Relaxed surfaces of LiZnTe2Cu (Cm)

Miller indices refer to the conventional cell with roughly a = 7.4 Å, b = 4.3 Å, c = 7.2 Å, beta = 92.6°. A slab's termination, or an adsorbate's site, needn't be the most stable one. Unless it was free, the lattice is the bulk crystal's, which may come from another functional.

A (112) slab (6 Cu, 6 Li, 12 Te and 6 Zn atoms), relaxed in r2SCAN with the first 15 atoms held:
30
Lattice="4.2876 0 0 -0.3454 10.4757 0 0 0 28.973" pbc="T T F"
Te 4.024 0.593 11.466
Li 1.863 2.452 11.617
Cu 1.505 9.512 11.591
Zn 1.858 6.454 12.243
Te 4.019 4.829 12.336
Te 1.557 8.393 14.022
Cu 3.671 6.836 14.148
Li 3.683 10.252 14.174
Zn 4.024 3.778 14.799
Te 1.897 2.154 14.892
Te 3.723 5.717 16.579
Cu 1.549 4.161 16.704
Li 1.561 7.577 16.73
Zn 1.902 1.103 17.356
Te 3.717 9.954 17.449
Te 3.876 10.233 7.163
Zn 2.077 1.095 7.765
Te 1.909 3.443 8.83
Li 4.041 5.405 9.233
Zn 3.955 9.203 9.558
Te 1.821 7.519 9.8
Cu 4.045 2.818 10.117
Te 1.653 3.025 19.174
Li 3.744 5.022 19.24
Cu 3.763 1.366 19.444
Zn 3.641 8.681 19.777
Te 1.53 7.091 19.987
Cu 1.412 9.337 21.147
Li 1.732 1.657 21.434
Te 3.892 0.106 21.863

A (010) slab (6 Cu, 6 Li, 12 Te and 6 Zn atoms), relaxed in r2SCAN with the first 10 atoms held:
30
Lattice="7.2456 0 0 0.3569 7.4305 0 0 0 24.9241" pbc="T T F"
Li 0.002 0.002 11.396
Te 2.28 2.352 11.396
Cu 4.993 2.624 11.396
Zn 3.453 4.789 11.396
Te 6.093 5.01 11.396
Zn 3.275 1.074 13.528
Te 5.914 1.295 13.528
Li 0.181 3.717 13.528
Te 2.458 6.068 13.528
Cu 5.171 6.339 13.528
Te 5.921 4.937 6.769
Te 2.315 2.502 6.99
Cu 4.859 2.687 7.583
Zn 3.493 4.733 7.62
Li 0.352 6.95 7.586
Li 0.182 3.564 8.734
Cu 5.391 6.08 9.082
Zn 3.239 1.282 9.151
Te 5.927 1.18 9.281
Te 2.448 6.29 9.355
Te 2.27 2.575 15.57
Te 6.106 4.895 15.643
Cu 5.212 2.364 15.842
Zn 3.417 4.997 15.773
Li 0.361 7.28 16.19
Zn 3.314 1.018 17.304
Li 0.173 3.235 17.338
Cu 5.037 6.402 17.342
Te 2.493 6.217 17.934
Te 5.743 1.222 18.156

A (111) slab (5 Cu, 5 Li, 10 Te and 5 Zn atoms), relaxed in r2SCAN with the first 10 atoms held:
25
Lattice="4.2876 0 0 1.8203 8.2085 0 0 0 29.0012" pbc="T T F"
Te 4.024 2.905 11.479
Cu 1.85 1.465 12.083
Zn 4.024 6.97 13.655
Te 1.897 5.455 14.249
Li 4.028 2.972 14.307
Te 1.902 1.159 14.742
Cu 5.836 7.927 15.346
Zn 1.902 5.224 16.918
Te 4.062 3.709 17.512
Li 1.906 1.226 17.569
Te 4.231 0.815 7.626
Zn 2.098 2.319 7.826
Li 4.075 6.732 7.92
Te 1.934 4.811 8.181
Cu 4.075 4.761 9.675
Zn 4.36 0.541 10.303
Te 4.065 7.214 10.933
Li 1.882 4.748 11.428
Te 5.887 7.58 17.96
Cu 3.69 6.157 18.826
Zn 4.025 3.377 20.196
Te 1.895 1.897 20.69
Li 1.838 7.679 20.754
Cu 1.841 4.445 21.117
Te 3.973 5.859 21.422

A (20-1) slab (5 Cu, 5 Li, 10 Te and 5 Zn atoms), relaxed in r2SCAN with the first 11 atoms held:
25
Lattice="4.2656 0 0 -2.1328 7.9842 0 0 0 29.9172" pbc="T T F"
Li 0 3.143 11.773
Te 2.133 5.636 12.004
Zn 0 7.111 12.673
Cu 2.133 1.498 13.873
Te 0 2.932 14.62
Li 2.133 4.714 15.144
Te 0 7.206 15.375
Zn 0 0.698 16.044
Cu 0 3.068 17.245
Te 2.133 4.502 17.992
Li 0 6.284 18.516
Te 2.133 7.753 7.751
Cu 0 6.391 8.209
Li 2.133 1.609 8.476
Te 0 3.894 8.785
Zn 2.133 5.421 9.29
Cu 2.133 7.91 10.351
Te 2.133 1.328 11.292
Te 0.009 0.761 18.781
Zn 2.144 2.27 19.397
Cu 2.13 6.239 19.969
Te -0.002 6.345 21.466
Li -0.008 0.274 21.736
Zn 0.006 3.881 21.926
Te 2.138 2.421 22.119

A (001) slab (6 Cu, 6 Li, 12 Te and 6 Zn atoms), relaxed in r2SCAN with the first 12 atoms held:
30
Lattice="7.401 0 0 -3.6624 6.4313 0 0 0 28.7344" pbc="T T F"
Cu 5.125 0.329 11.989
Cu 1.437 2.473 11.989
Cu -2.25 4.616 11.989
Te 2.637 0.292 12.973
Te -1.051 2.435 12.973
Te 2.662 4.579 12.973
Li 0.176 0.302 14.367
Li 3.889 2.446 14.367
Li 0.201 4.59 14.367
Te 5.098 0.283 16.529
Te 1.411 2.427 16.529
Te -2.277 4.57 16.529
Li 3.722 6.403 8.296
Te 1.258 2.165 9.268
Te 4.967 4.223 9.303
Te 1.212 6.406 9.303
Zn 2.38 0.001 10.349
Zn -1.177 2.069 10.349
Zn 2.514 4.324 10.349
Zn 2.64 0.287 17.609
Zn -1.057 2.436 17.609
Zn 2.662 4.579 17.582
Cu 5.071 0.573 19.216
Cu 1.637 2.816 19.216
Cu -2.012 4.69 19.216
Te 2.866 4.93 20.206
Te 2.626 0.519 20.252
Te -0.849 2.539 20.252
Li 4.009 2.67 20.895
Li 0.337 4.805 20.895
